Relaxed structures: R-3 ZnPdF6(0001) on R-3c AlF3(0001)

2 cells of ZnPdF6(0001) on 2 of AlF3(0001), with [11-20] along [11-20]; the film is strained by −1.4% and −1.4% in the plane and +1.6% along its normal. The learned potential PET-MAD placed the film on the substrate, for up to three pairs of terminations. DFT then relaxed up to 6 Å on each side of the interface, with the rest of the substrate held and the rest of the film rigid, and the same atoms of each slab alone.

The strained slab of R-3 ZnPdF6(0001) alone (48 F, 8 Pd and 8 Zn atoms), relaxed in r2SCAN+rVV10:
64
Lattice="-2.3976 4.1527 0 -7.1927 -4.1527 0 0 0 30.24" pbc="T T F"
F -8.008 -0.026 6.931
F -7.963 -2.621 7.042
F -5.245 -1.062 7
F -5.415 1.735 7.06
F -3.105 2.863 7.095
F -2.947 0.232 7.16
Zn -6.156 -2.538 7.799
Pd -8.783 -1.305 8.136
Pd -3.71 -1.1 8.168
F -7.037 -3.976 9.225
F -4.65 -2.581 9.21
F -7.076 -1.262 9.208
F -2.224 -1.202 9.375
F -4.598 0.179 9.384
F -2.278 1.6 9.405
Zn -6.206 0.188 10.476
Zn -1.458 0.18 10.527
F -7.779 -2.587 11.673
F -5.463 -1.243 11.673
F -7.849 0.227 11.677
F -3.054 0.227 11.677
F -5.382 1.566 11.673
F -3.065 2.91 11.673
Pd -6.232 -2.585 12.809
Pd -3.834 1.568 12.809
F -6.999 -3.927 13.946
F -4.682 -2.583 13.942
F -7.015 -1.247 13.941
F -2.22 -1.247 13.941
F -4.601 0.226 13.946
F -2.285 1.57 13.942
Zn -8.632 -1.203 15.121
Zn -3.837 -1.203 15.121
F -7.861 -2.627 16.294
F -5.451 -1.157 16.299
F -7.779 0.181 16.294
F -2.984 0.181 16.294
F -5.463 1.526 16.294
F -3.054 2.996 16.299
Pd -6.232 0.184 17.43
Pd -1.437 0.184 17.43
F -7.08 -3.967 18.563
F -4.618 -2.631 18.562
F -6.999 -1.158 18.567
F -2.204 -1.158 18.567
F -4.682 0.186 18.563
F -2.22 1.521 18.562
Zn -6.261 -2.591 19.723
Zn -3.817 1.57 19.691
F -7.846 -2.572 20.876
F -2.994 0.162 20.851
F -3.038 2.944 20.877
F -5.385 -1.145 21.037
F -7.818 0.182 21.026
F -5.421 1.575 21.023
Pd -8.744 -1.292 22.083
Pd -3.68 -1.095 22.12
Zn -6.296 0.145 22.404
F -2.299 1.534 23.105
F -7.208 -1.322 23.242
F -2.18 -1.105 23.182
F -9.443 0.029 23.188
F -4.505 0.215 23.221
F -4.461 -2.383 23.314

The interface (18 Al, 102 F, 8 Pd and 8 Zn atoms), relaxed in r2SCAN+rVV10:
136
Lattice="-2.3976 4.1527 0 -7.1927 -4.1527 0 0 0 51.2" pbc="T T F"
F -7.158 1.402 6.759
F -2.073 2.295 6.968
F -3.46 0.077 7.356
Al -2.571 1.254 8.144
Al -4.777 -2.737 8.369
F -6.3 -2.504 9.172
F -6.731 -0.065 9.16
F -3.857 -1.637 9.318
F -1.841 0.026 9.285
F -3.911 1.683 9.255
F -1.513 2.45 9.344
Al -7.271 -1.414 10.297
Al -2.357 -1.341 10.323
F -5.776 -1.108 11.309
F -8.133 -0.234 11.344
F -5.297 1.395 11.339
F -7.67 -2.777 11.376
F -3.347 -0.256 11.361
F -3.332 3.034 11.376
Al -9.582 -0.001 12.41
Al -4.805 0.003 12.386
F -6.236 -3.041 13.441
F -4.311 -1.384 13.441
F -6.236 0.273 13.441
F -1.441 0.272 13.441
F -3.839 1.112 13.441
F -1.913 2.768 13.441
Al -4.795 -2.768 14.481
Al -2.398 1.384 14.481
F -5.752 -1.657 15.521
F -7.677 0 15.521
F -2.882 0 15.521
F -5.752 1.657 15.521
F -0.957 1.657 15.521
F -3.354 2.496 15.521
Al -7.193 -1.384 16.56
Al -2.398 -1.384 16.56
F -6.708 -2.768 17.6
F -8.634 -1.112 17.6
F -3.839 -1.112 17.6
F -6.236 -0.272 17.6
F -1.441 -0.272 17.6
F -4.311 1.384 17.6
Al -4.795 0 18.64
Al 0 0 18.64
F -5.28 -1.384 19.68
F -8.149 0.272 19.68
F -3.354 0.272 19.68
F -5.752 1.112 19.68
F -0.956 1.112 19.68
F -2.882 2.768 19.68
Al -4.809 -2.759 20.737
Al -2.385 1.375 20.716
F -3.829 -1.621 21.721
F -1.845 -0.023 21.724
F -3.84 1.617 21.726
F -6.221 -2.439 21.846
F -6.737 0.019 21.793
F -1.439 2.463 21.79
Al -4.769 2.752 22.749
Al -7.238 -1.337 22.881
F -3.299 -0.186 23.709
F -5.337 1.379 23.747
F -8.27 -0.239 23.835
F -3.32 2.936 23.811
F -7.692 -2.693 24.012
F -5.853 -0.988 23.995
Al -4.653 0.058 24.795
Al -0.16 -0.024 24.933
F -4.221 -1.238 25.844
F -1.677 -0.002 25.8
F -4.331 1.284 25.942
F -8.761 -0.117 26.273
Zn -2.622 -1.285 27.059
F -0.871 1.406 28.109
F -5.762 -1.169 28.175
F -3.4 0.119 28.231
F -5.811 1.439 28.198
F -3.358 2.876 28.159
Pd -0.168 0.096 29.228
Pd -4.991 0.104 29.3
F -6.555 -2.715 30.341
F -4.184 -1.223 30.431
F -6.571 0.1 30.389
F -1.632 0.103 30.397
F -1.771 2.893 30.382
F -4.186 1.459 30.458
Zn -4.973 -2.647 31.561
Zn -2.578 1.528 31.566
F -5.825 -1.257 32.746
F -5.75 1.562 32.746
F -0.954 1.562 32.746
F -3.427 2.896 32.746
F -8.142 0.095 32.751
F -3.347 0.095 32.751
Pd -7.372 -1.251 33.882
Pd -2.576 -1.251 33.882
F -6.605 -2.599 35.014
F -4.122 -1.245 35.019
F -6.595 0.089 35.016
F -1.8 0.089 35.016
F -4.207 1.554 35.014
F -1.725 2.908 35.019
Zn -4.977 0.132 36.194
Zn -0.182 0.131 36.194
F -5.744 -1.289 37.372
F -8.147 0.178 37.367
F -3.352 0.178 37.367
F -5.825 1.512 37.367
F -1.03 1.512 37.367
F -3.347 2.864 37.372
Pd -4.974 -2.636 38.503
Pd -2.576 1.517 38.503
F -6.52 -2.629 39.64
F -4.197 -1.295 39.637
F -6.605 0.17 39.635
F -1.81 0.17 39.635
F -4.122 1.524 39.64
F -1.8 2.858 39.637
Zn -2.596 -1.273 40.796
Zn -7.36 -1.237 40.764
F -5.782 -1.25 41.95
F -8.169 0.18 41.925
F -5.769 1.497 41.949
F -3.371 0.144 42.099
F -0.966 1.523 42.096
F -3.304 2.915 42.11
Pd -7.203 -3.939 43.193
Pd -5.11 0.079 43.156
Zn -2.642 1.48 43.478
F -6.633 0.095 44.178
F -6.461 -2.635 44.255
F -8.879 -1.156 44.294
F -4.316 -1.187 44.261
F -4.368 1.425 44.315
F -1.516 0.181 44.387
